Relaxed crystal structures

NaAl5P4Te2 (I-4m2), relaxed in r2SCAN:
{"group": "I-4m2", "cell": {"a": 3.948, "c": 36.162}, "sites": [["Na", "2d", 0, 0.5, 0.75], ["Al", "2a", 0, 0, 0], ["Al", "4e", 0, 0, 0.5743], ["Al", "4e", 0, 0, 0.1487], ["P", "4f", 0, 0.5, 0.0372], ["P", "4f", 0, 0.5, 0.6115], ["Te", "4f", 0, 0.5, 0.1954]]}

KAl5P4Te2 (I-4m2), relaxed in r2SCAN:
{"group": "I-4m2", "cell": {"a": 3.974, "c": 36.868}, "sites": [["K", "2d", 0, 0.5, 0.75], ["Al", "2a", 0, 0, 0], ["Al", "4e", 0, 0, 0.5723], ["Al", "4e", 0, 0, 0.1448], ["P", "4f", 0, 0.5, 0.0362], ["P", "4f", 0, 0.5, 0.6086], ["Te", "4f", 0, 0.5, 0.1901]]}

AlSiP (P3m1), relaxed in r2SCAN:
{"group": "P3m1", "cell": {"a": 3.865, "c": 9.527}, "sites": [["Si", "1a", 0, 0, 0], ["Si", "1b", "1/3", "2/3", 0.0815], ["P", "1b", "1/3", "2/3", 0.322], ["Al", "1c", "2/3", "1/3", 0.4069], ["P", "1c", "2/3", "1/3", 0.6538], ["Al", "1a", 0, 0, 0.74]]}

CaAl2P2Te (R3m), relaxed in r2SCAN:
{"group": "R3m", "cell": {"a": 3.987, "c": 31.184}, "sites": [["Te", "3a", 0, 0, 0], ["Ca", "3a", 0, 0, 0.7266], ["P", "3a", 0, 0, 0.4575], ["Al", "3a", 0, 0, 0.1522], ["P", "3a", 0, 0, 0.2275], ["Al", "3a", 0, 0, 0.9181]]}

CaZnSiP2Te (R3m), relaxed in r2SCAN:
{"group": "R3m", "cell": {"a": 3.926, "c": 30.618}, "sites": [["Te", "3a", 0, 0, 0], ["Ca", "3a", 0, 0, 0.735], ["P", "3a", 0, 0, 0.4572], ["Zn", "3a", 0, 0, 0.1475], ["P", "3a", 0, 0, 0.2265], ["Si", "3a", 0, 0, 0.9206]]}

BeAl2SiP4 (I-4), relaxed in r2SCAN:
{"group": "I-4", "cell": {"a": 5.307, "c": 10.543}, "sites": [["Al", "2a", 0, 0, 0], ["Si", "2b", 0, 0, 0.5], ["Al", "2c", 0, 0.5, 0.25], ["Be", "2d", 0, 0.5, 0.75], ["P", "8g", 0.2733, 0.2452, 0.1286]]}

AlB2P3 (Imm2), relaxed in r2SCAN:
{"group": "Imm2", "cell": {"a": 10.293, "b": 3.386, "c": 4.933}, "sites": [["Al", "2a", 0, 0, 0], ["B", "4c", 0.328, 0, -0.0011], ["P", "2b", 0, 0.5, 0.3122], ["P", "4c", 0.3138, 0.5, 0.2249]]}
